Relaxed structures from a DFT study of Al on Ga's site at the threading edge (a-type) dislocation in GaN (P63mc)

They can include metastable forms and reference structures, such as a clean host or a free molecule. Learned potentials proposed many of the starting structures, and made any amorphous part.

The defect in the dipole's cell (AlGa339N340, charge -2), relaxed in r2SCAN:
680
Lattice="27.1075 0 -0.0001 1.6682 27.6389 -0.0003 0 0 10.3674" pbc="T T T"
Ga 19.435 0.156 0.001
Ga 22.785 0.167 -0.001
Ga 16.058 0.32 0.004
Ga 26.205 0.356 0.002
Ga 2.511 0.548 0.004
Ga 12.656 0.539 0.004
Ga 5.909 0.706 0.004
Ga 9.27 0.706 0.004
Ga 17.816 2.94 0.001
Ga 21.123 2.884 0
Ga 24.441 2.937 0
Ga 0.711 3.094 0.002
Ga 14.463 3.099 0.002
Ga 4.132 3.295 0.003
Ga 11.055 3.313 0.002
Ga 7.597 3.473 0.005
Ga 19.518 5.638 -0.001
Ga 22.762 5.629 0
Ga 18.039 8.448 0
Ga 21.159 8.389 0
Ga 24.288 8.413 0.001
Ga 27.397 8.525 0.003
Ga 14.956 8.583 0.001
Ga 3.328 8.729 0.004
Ga 11.946 8.789 0.001
Ga 16.612 11.338 -0.001
Ga 25.761 11.259 0
Ga 1.664 11.452 0.001
Ga 13.62 11.536 -0.001
Ga 3.077 14.448 0
Ga 12.217 14.513 0
Ga 6.108 14.617 0.001
Ga 9.178 14.637 0.001
Ga 4.565 17.339 0.003
Ga 7.644 17.41 0.004
Ga 10.726 17.377 0.003
Ga 2.953 20.053 0.001
Ga 12.323 20.113 0.002
Ga 6.069 20.154 0.004
Ga 9.202 20.173 0.004
Ga 20.663 22.134 0.031
Ga 4.381 22.848 0.001
Ga 14.058 22.805 -0.001
Ga 7.613 22.915 0.003
Ga 10.837 22.901 0.002
Ga 22.753 24.978 0
Ga 19.331 25.135 0.008
Ga 26.274 25.253 -0.001
Ga 15.907 25.412 0
Ga 2.578 25.455 0.001
Ga 5.932 25.597 0.002
Ga 9.246 25.643 0.003
Ga 12.556 25.579 0.001
N 21.159 8.39 1.95
N 27.404 8.531 1.95
N 14.946 8.597 1.95
N 3.335 8.747 1.944
N 11.932 8.812 1.94
N 6.161 9.155 1.897
N 9.117 9.198 1.892
N 19.646 11.208 1.939
N 22.707 11.175 1.939
N 25.76 11.261 1.94
N 16.615 11.35 1.942
N 1.657 11.468 1.942
N 13.624 11.556 1.941
N 4.588 11.781 1.929
N 10.691 11.832 1.927
N 7.634 11.928 1.924
N 21.187 13.954 1.924
N 24.219 13.982 1.927
N 18.182 14.098 1.931
N 27.206 14.191 1.936
N 15.202 14.315 1.939
N 3.061 14.467 1.938
N 12.226 14.533 1.938
N 6.1 14.631 1.937
N 9.18 14.651 1.937
N 22.712 16.665 1.877
N 19.729 16.82 1.911
N 25.672 16.894 1.925
N 16.768 17.074 1.931
N 1.525 17.18 1.937
N 13.773 17.266 1.939
N 4.561 17.351 1.942
N 7.642 17.419 1.944
N 10.726 17.388 1.943
N 21.332 19.55 1.895
N 24.111 19.543 1.874
N 18.407 19.82 1.913
N 27.018 19.886 1.93
N 15.392 19.993 1.937
N 2.962 20.061 1.943
N 12.316 20.12 1.946
N 6.071 20.157 1.948
N 9.199 20.177 1.949
N 20.502 22.467 1.923
N 24.948 22.467 1.947
N 19.441 0.153 1.972
N 22.792 0.151 1.97
N 16.037 0.326 1.968
N 26.208 0.322 1.966
N 2.512 0.516 1.967
N 12.647 0.518 1.969
N 5.907 0.686 1.973
N 9.263 0.69 1.973
N 17.816 2.929 1.967
N 21.126 2.875 1.965
N 24.443 2.917 1.966
N 0.714 3.063 1.966
N 14.453 3.086 1.967
N 4.133 3.262 1.972
N 11.049 3.286 1.972
N 7.594 3.465 1.986
N 19.517 5.633 1.961
N 22.765 5.62 1.96
N 16.255 5.723 1.963
N 26.037 5.689 1.962
N 2.258 5.845 1.967
N 12.941 5.892 1.967
N 5.677 6.117 1.979
N 9.528 6.167 1.978
N 24.292 8.414 1.95
N 18.036 8.453 1.95
N 17.282 22.632 1.955
N 28.238 22.693 1.951
N 4.378 22.836 1.955
N 14.051 22.8 1.955
N 7.61 22.907 1.957
N 10.832 22.894 1.957
N 22.785 24.983 1.979
N 19.269 25.215 1.968
N 26.281 25.216 1.964
N 2.581 25.424 1.961
N 15.885 25.399 1.962
N 5.932 25.576 1.963
N 9.241 25.628 1.965
N 12.546 25.564 1.964
Ga 22.66 18.468 2.514
Ga 19.832 18.689 2.513
Ga 18.921 21.624 2.525
Ga 19.462 2 2.594
Ga 22.784 2.001 2.593
Ga 16.1 2.154 2.595
Ga 26.159 2.155 2.595
Ga 2.46 2.348 2.599
Ga 12.714 2.352 2.599
Ga 5.893 2.539 2.603
Ga 9.296 2.544 2.602
Ga 21.136 4.716 2.594
Ga 17.866 4.77 2.594
Ga 24.412 4.758 2.594
Ga 0.627 4.895 2.596
Ga 14.558 4.917 2.595
Ga 4.021 5.092 2.603
Ga 11.174 5.12 2.601
Ga 7.587 5.324 2.64
Ga 19.578 7.475 2.595
Ga 22.732 7.462 2.595
Ga 25.886 7.527 2.596
Ga 16.442 7.563 2.596
Ga 1.901 7.666 2.599
Ga 13.347 7.713 2.598
Ga 4.931 7.877 2.601
Ga 10.345 7.921 2.598
Ga 21.167 10.229 2.592
Ga 18.091 10.295 2.593
Ga 24.256 10.252 2.593
Ga 15.055 10.442 2.594
Ga 27.322 10.37 2.596
Ga 3.226 10.586 2.595
Ga 12.062 10.651 2.592
Ga 6.145 10.948 2.595
Ga 9.144 10.982 2.593
Ga 19.65 13.044 2.584
Ga 22.707 13.007 2.584
Ga 25.76 13.093 2.589
Ga 16.636 13.196 2.587
Ga 1.655 13.308 2.592
Ga 13.652 13.403 2.59
Ga 4.62 13.595 2.595
Ga 10.678 13.643 2.595
Ga 7.645 13.726 2.595
Ga 21.184 15.781 2.564
Ga 24.229 15.803 2.573
Ga 18.192 15.944 2.571
Ga 27.222 16.026 2.587
Ga 15.223 16.165 2.585
Ga 3.083 16.297 2.593
Ga 6.116 16.45 2.596
Ga 12.224 16.362 2.593
Ga 9.18 16.469 2.596
Ga 25.639 18.713 2.58
Ga 16.869 18.928 2.575
Ga 1.48 19.017 2.589
Ga 13.832 19.103 2.588
Ga 4.537 19.18 2.594
Ga 7.641 19.246 2.595
Ga 10.749 19.218 2.594
Ga 23.644 21.203 2.648
Ga 26.685 21.692 2.58
Ga 15.639 21.819 2.575
Ga 2.792 21.884 2.588
Ga 6.011 21.987 2.591
Ga 9.221 22.008 2.592
Ga 12.425 21.95 2.589
Ga 20.927 24.151 2.562
Ga 24.591 24.273 2.587
Ga 17.538 24.441 2.575
Ga 28.036 24.508 2.588
Ga 14.184 24.627 2.587
Ga 4.289 24.665 2.59
Ga 7.598 24.741 2.592
Ga 10.883 24.729 2.592
Ga 22.772 26.857 2.588
Ga 19.365 27.023 2.586
Ga 26.201 27.047 2.591
Ga 15.974 27.223 2.593
Ga 2.513 27.251 2.594
Ga 5.908 27.414 2.595
Ga 12.595 27.402 2.594
Ga 9.255 27.471 2.596
Ga 7.652 8.443 2.723
N 22.727 18.41 4.439
N 19.581 7.473 4.543
N 22.733 7.462 4.543
N 25.882 7.526 4.542
N 16.45 7.556 4.541
N 1.886 7.659 4.538
N 13.368 7.699 4.537
N 4.902 7.855 4.529
N 10.382 7.893 4.526
N 7.657 8.153 4.517
N 21.167 10.214 4.535
N 24.262 10.238 4.535
N 18.085 10.276 4.535
N 15.047 10.419 4.536
N 27.332 10.352 4.536
N 3.239 10.565 4.534
N 12.053 10.629 4.532
N 6.163 10.904 4.513
N 9.132 10.941 4.509
N 19.64 13.016 4.523
N 22.714 12.982 4.523
N 25.78 13.07 4.528
N 16.616 13.163 4.528
N 1.678 13.284 4.532
N 13.632 13.375 4.533
N 4.64 13.569 4.527
N 10.662 13.617 4.526
N 7.648 13.703 4.523
N 21.184 15.74 4.505
N 24.254 15.771 4.509
N 18.159 15.895 4.51
N 27.243 16.003 4.524
N 15.2 16.133 4.529
N 3.102 16.274 4.532
N 12.207 16.339 4.533
N 6.124 16.432 4.533
N 9.174 16.452 4.533
N 19.742 18.59 4.458
N 25.64 18.702 4.509
N 16.845 18.893 4.521
N 1.485 18.998 4.532
N 13.819 19.083 4.535
N 4.542 19.169 4.538
N 7.64 19.238 4.54
N 10.743 19.207 4.54
N 23.537 21.305 4.509
N 18.861 21.598 4.514
N 26.683 21.7 4.537
N 15.629 21.814 4.539
N 2.795 21.888 4.545
N 6.012 21.991 4.547
N 9.219 22.011 4.548
N 12.422 21.951 4.547
N 19.461 2.033 4.56
N 22.79 2.033 4.559
N 16.1 2.187 4.559
N 26.164 2.191 4.557
N 2.463 2.384 4.561
N 12.71 2.385 4.563
N 5.894 2.563 4.572
N 9.292 2.568 4.572
N 21.138 4.733 4.553
N 17.868 4.788 4.554
N 24.413 4.777 4.553
N 0.625 4.92 4.555
N 14.563 4.937 4.555
N 4.019 5.12 4.565
N 11.178 5.145 4.565
N 7.59 5.335 4.598
N 20.968 24.254 4.55
N 24.606 24.318 4.556
N 17.532 24.478 4.551
N 28.039 24.537 4.552
N 14.179 24.649 4.553
N 4.291 24.687 4.553
N 10.88 24.744 4.554
N 7.598 24.757 4.554
N 22.779 26.902 4.566
N 19.369 27.071 4.559
N 26.21 27.091 4.557
N 2.518 27.288 4.557
N 15.969 27.261 4.559
N 5.911 27.442 4.56
N 12.589 27.429 4.561
N 9.254 27.493 4.562
Ga 24.044 19.58 5.143
Ga 24.903 22.465 5.138
Ga 19.438 0.172 5.187
Ga 22.787 0.173 5.184
Ga 16.045 0.343 5.191
Ga 26.203 0.353 5.186
Ga 2.51 0.546 5.187
Ga 12.655 0.539 5.188
Ga 5.909 0.705 5.188
Ga 9.27 0.705 5.188
Ga 17.815 2.945 5.185
Ga 21.125 2.888 5.185
Ga 24.441 2.937 5.184
Ga 0.71 3.092 5.186
Ga 14.459 3.105 5.187
Ga 4.132 3.293 5.187
Ga 11.054 3.313 5.186
Ga 7.597 3.472 5.188
Ga 19.518 5.639 5.183
Ga 22.763 5.629 5.184
Ga 16.262 5.73 5.182
Ga 26.031 5.701 5.182
Ga 2.25 5.859 5.18
Ga 12.952 5.899 5.178
Ga 5.68 6.14 5.176
Ga 9.528 6.195 5.174
Ga 18.039 8.447 5.184
Ga 21.159 8.388 5.184
Ga 24.289 8.412 5.185
Ga 27.399 8.523 5.187
Ga 14.954 8.583 5.185
Ga 3.328 8.729 5.187
Ga 11.945 8.79 5.185
Ga 6.196 9.101 5.168
Ga 9.093 9.144 5.164
Ga 19.642 11.201 5.182
Ga 22.707 11.17 5.183
Ga 16.61 11.336 5.183
Ga 25.765 11.252 5.185
Ga 1.665 11.452 5.184
Ga 13.62 11.537 5.182
Ga 4.609 11.756 5.182
Ga 10.677 11.807 5.181
Ga 7.638 11.906 5.18
Ga 21.183 13.947 5.175
Ga 24.222 13.975 5.18
Ga 18.172 14.083 5.178
Ga 27.216 14.179 5.181
Ga 15.195 14.297 5.179
Ga 3.078 14.448 5.184
Ga 12.216 14.514 5.184
Ga 6.109 14.617 5.185
Ga 9.178 14.637 5.185
Ga 22.712 16.663 5.184
Ga 19.712 16.787 5.166
Ga 25.667 16.891 5.17
Ga 16.769 17.058 5.173
Ga 1.529 17.164 5.182
Ga 13.772 17.25 5.183
Ga 4.565 17.339 5.187
Ga 7.644 17.41 5.187
Ga 10.726 17.378 5.187
Ga 18.442 19.786 5.174
Ga 26.988 19.873 5.176
Ga 15.414 19.979 5.182
Ga 2.95 20.053 5.185
Ga 12.327 20.112 5.186
Ga 6.068 20.154 5.188
Ga 9.203 20.173 5.188
Ga 17.309 22.633 5.177
Ga 28.219 22.699 5.172
Ga 4.371 22.846 5.183
Ga 14.075 22.802 5.182
Ga 7.612 22.914 5.186
Ga 10.843 22.899 5.185
Ga 22.771 25.009 5.193
Ga 19.283 25.232 5.201
Ga 26.266 25.246 5.183
Ga 15.903 25.412 5.185
Ga 2.573 25.45 5.184
Ga 5.931 25.595 5.186
Ga 9.247 25.641 5.187
Ga 12.557 25.576 5.185
Ga 21.285 19.248 5.264
Ga 20.388 22.546 5.272
N 26.209 0.324 7.149
N 21.126 2.874 7.149
N 24.443 2.916 7.15
N 0.714 3.064 7.15
N 19.517 5.633 7.144
N 22.765 5.621 7.144
N 16.255 5.723 7.147
N 26.037 5.689 7.146
N 21.16 8.391 7.134
N 24.292 8.416 7.134
N 18.036 8.455 7.134
N 27.403 8.533 7.134
N 14.946 8.597 7.134
N 3.334 8.748 7.127
N 11.932 8.812 7.124
N 6.161 9.155 7.081
N 9.117 9.198 7.075
N 19.648 11.213 7.124
N 22.706 11.18 7.123
N 25.757 11.268 7.126
N 16.615 11.35 7.126
N 1.656 11.469 7.125
N 13.624 11.555 7.125
N 4.588 11.782 7.113
N 10.691 11.832 7.111
N 7.634 11.928 7.107
N 21.191 13.968 7.107
N 24.211 13.999 7.112
N 18.182 14.099 7.115
N 27.204 14.192 7.119
N 15.203 14.313 7.122
N 3.06 14.468 7.122
N 12.226 14.533 7.121
N 6.099 14.631 7.121
N 9.18 14.651 7.121
N 22.707 16.747 7.108
N 19.72 16.82 7.091
N 25.671 16.892 7.1
N 16.767 17.07 7.113
N 1.522 17.18 7.122
N 13.772 17.265 7.123
N 4.56 17.351 7.126
N 7.641 17.418 7.128
N 10.726 17.388 7.127
N 21.314 19.485 7.052
N 24.074 19.517 7.063
N 18.406 19.809 7.096
N 27.008 19.886 7.116
N 15.391 19.994 7.12
N 2.959 20.061 7.127
N 12.316 20.119 7.13
N 6.07 20.157 7.132
N 9.199 20.176 7.133
N 20.467 22.456 7.095
N 24.995 22.483 7.092
N 17.277 22.631 7.12
N 28.252 22.696 7.126
N 4.382 22.837 7.136
N 14.051 22.8 7.134
N 7.611 22.907 7.139
N 10.832 22.894 7.139
N 26.287 25.22 7.148
N 2.584 25.426 7.144
N 15.885 25.397 7.145
N 5.933 25.577 7.147
N 9.241 25.628 7.148
N 12.546 25.564 7.147
N 19.442 0.148 7.155
N 22.792 0.149 7.154
N 16.041 0.322 7.154
N 2.513 0.517 7.15
N 12.647 0.517 7.152
N 5.907 0.687 7.156
N 9.264 0.69 7.157
N 17.816 2.927 7.151
N 14.454 3.084 7.152
N 4.133 3.262 7.155
N 11.049 3.286 7.156
N 7.594 3.466 7.169
N 2.258 5.846 7.151
N 12.941 5.891 7.151
N 5.677 6.117 7.162
N 9.528 6.167 7.162
N 22.793 24.973 7.164
N 19.275 25.205 7.16
Al 22.662 18.523 7.746
Ga 19.462 1.997 7.779
Ga 22.784 2 7.778
Ga 16.102 2.15 7.782
Ga 26.16 2.156 7.779
Ga 2.46 2.349 7.783
Ga 12.714 2.351 7.783
Ga 5.893 2.539 7.786
Ga 9.296 2.544 7.786
Ga 21.136 4.715 7.778
Ga 17.867 4.769 7.779
Ga 24.411 4.758 7.778
Ga 0.627 4.896 7.78
Ga 14.559 4.916 7.78
Ga 4.021 5.092 7.786
Ga 11.175 5.12 7.785
Ga 7.587 5.324 7.824
Ga 19.578 7.475 7.779
Ga 22.732 7.463 7.779
Ga 25.885 7.528 7.78
Ga 16.443 7.563 7.78
Ga 1.9 7.668 7.783
Ga 13.348 7.712 7.781
Ga 4.931 7.878 7.784
Ga 10.344 7.921 7.781
Ga 21.168 10.231 7.776
Ga 18.093 10.297 7.777
Ga 24.254 10.255 7.778
Ga 15.055 10.442 7.778
Ga 27.319 10.373 7.78
Ga 3.225 10.586 7.778
Ga 12.062 10.651 7.776
Ga 6.145 10.949 7.778
Ga 9.144 10.982 7.776
Ga 22.705 13.013 7.771
Ga 19.654 13.051 7.77
Ga 25.754 13.102 7.775
Ga 16.637 13.195 7.773
Ga 1.654 13.308 7.775
Ga 13.652 13.402 7.774
Ga 4.619 13.595 7.779
Ga 10.678 13.643 7.779
Ga 7.645 13.726 7.779
Ga 21.186 15.797 7.757
Ga 24.219 15.823 7.769
Ga 18.189 15.941 7.769
Ga 27.219 16.025 7.771
Ga 15.221 16.163 7.771
Ga 3.082 16.297 7.777
Ga 6.115 16.45 7.78
Ga 12.224 16.361 7.777
Ga 9.18 16.469 7.78
Ga 19.801 18.677 7.771
Ga 25.633 18.704 7.764
Ga 16.859 18.921 7.766
Ga 1.476 19.016 7.774
Ga 13.83 19.103 7.775
Ga 4.536 19.18 7.777
Ga 7.64 19.246 7.778
Ga 10.749 19.218 7.778
Ga 18.873 21.605 7.771
Ga 26.717 21.701 7.768
Ga 15.634 21.819 7.768
Ga 2.801 21.885 7.77
Ga 6.014 21.987 7.774
Ga 9.221 22.008 7.775
Ga 12.425 21.951 7.772
Ga 20.947 24.135 7.809
Ga 24.609 24.272 7.776
Ga 17.534 24.436 7.77
Ga 28.042 24.511 7.771
Ga 14.183 24.627 7.773
Ga 4.291 24.665 7.774
Ga 7.599 24.741 7.776
Ga 10.883 24.729 7.775
Ga 22.773 26.852 7.778
Ga 19.369 27.014 7.79
Ga 26.204 27.05 7.775
Ga 15.974 27.222 7.779
Ga 2.514 27.252 7.777
Ga 5.908 27.415 7.778
Ga 12.595 27.402 7.778
Ga 9.255 27.471 7.779
Ga 7.651 8.444 7.906
Ga 23.804 21.204 7.851
N 22.655 18.508 9.603
N 19.46 2.024 9.745
N 22.79 2.03 9.743
N 16.104 2.174 9.745
N 26.165 2.193 9.741
N 2.463 2.386 9.745
N 12.711 2.384 9.747
N 21.138 4.73 9.737
N 17.868 4.785 9.738
N 24.413 4.777 9.737
N 0.625 4.921 9.738
N 14.565 4.934 9.74
N 4.018 5.121 9.748
N 11.178 5.145 9.749
N 19.581 7.472 9.727
N 22.732 7.462 9.727
N 25.881 7.527 9.726
N 16.451 7.556 9.725
N 1.885 7.661 9.722
N 13.369 7.698 9.72
N 4.902 7.855 9.713
N 10.383 7.893 9.709
N 7.657 8.154 9.7
N 21.168 10.216 9.718
N 24.26 10.24 9.719
N 18.087 10.278 9.719
N 15.049 10.419 9.72
N 27.329 10.356 9.72
N 3.238 10.565 9.717
N 12.054 10.628 9.716
N 6.163 10.904 9.696
N 9.132 10.941 9.693
N 19.644 13.021 9.708
N 22.711 12.989 9.708
N 25.77 13.08 9.712
N 16.621 13.167 9.713
N 1.677 13.283 9.716
N 13.633 13.373 9.716
N 4.639 13.568 9.711
N 10.663 13.616 9.71
N 7.648 13.703 9.707
N 21.176 15.752 9.683
N 24.231 15.799 9.696
N 18.175 15.908 9.703
N 27.241 15.999 9.709
N 15.2 16.129 9.713
N 3.101 16.273 9.716
N 12.207 16.337 9.717
N 6.123 16.432 9.717
N 9.174 16.452 9.717
N 19.771 18.626 9.682
N 25.653 18.686 9.69
N 16.822 18.88 9.704
N 1.491 18.996 9.715
N 13.81 19.082 9.719
N 4.544 19.167 9.722
N 7.64 19.237 9.724
N 10.739 19.206 9.723
N 23.728 21.299 9.668
N 18.732 21.6 9.7
N 26.738 21.709 9.725
N 15.589 21.819 9.726
N 2.814 21.889 9.728
N 6.017 21.991 9.731
N 9.216 22.011 9.731
N 12.407 21.952 9.729
N 24.627 24.321 9.743
N 17.526 24.479 9.737
N 28.05 24.542 9.736
N 4.295 24.688 9.737
N 10.878 24.746 9.738
N 14.175 24.652 9.737
N 7.598 24.758 9.738
N 26.214 27.097 9.74
N 2.521 27.292 9.74
N 15.968 27.261 9.743
N 5.912 27.444 9.744
N 12.589 27.432 9.745
N 9.254 27.495 9.745
N 5.895 2.565 9.755
N 9.293 2.569 9.756
N 7.59 5.335 9.781
N 20.998 24.161 9.757
N 22.781 26.891 9.752
N 19.379 27.029 9.753
Ga 9.093 9.144 10.348
Ga 19.738 16.85 10.348
Ga 22.675 16.754 10.324
Ga 24.05 19.564 10.324
Ga 18.425 19.796 10.338
Ga 21.281 19.759 10.347
Ga 16.263 5.729 10.365
Ga 26.031 5.701 10.366
Ga 2.25 5.86 10.363
Ga 12.954 5.897 10.361
Ga 5.68 6.141 10.36
Ga 9.529 6.195 10.358
Ga 6.196 9.101 10.352
Ga 19.644 11.206 10.365
Ga 22.706 11.176 10.366
Ga 4.609 11.756 10.365
Ga 10.677 11.806 10.364
Ga 7.638 11.905 10.364
Ga 21.184 13.966 10.358
Ga 24.211 13.999 10.361
Ga 18.18 14.096 10.36
Ga 27.214 14.178 10.365
Ga 15.196 14.296 10.363
Ga 25.665 16.886 10.359
Ga 16.773 17.055 10.356
Ga 1.527 17.163 10.364
Ga 13.774 17.249 10.366
Ga 26.991 19.873 10.357
Ga 15.407 19.983 10.362
Ga 24.976 22.484 10.354
Ga 17.294 22.633 10.365
Ga 28.25 22.706 10.364
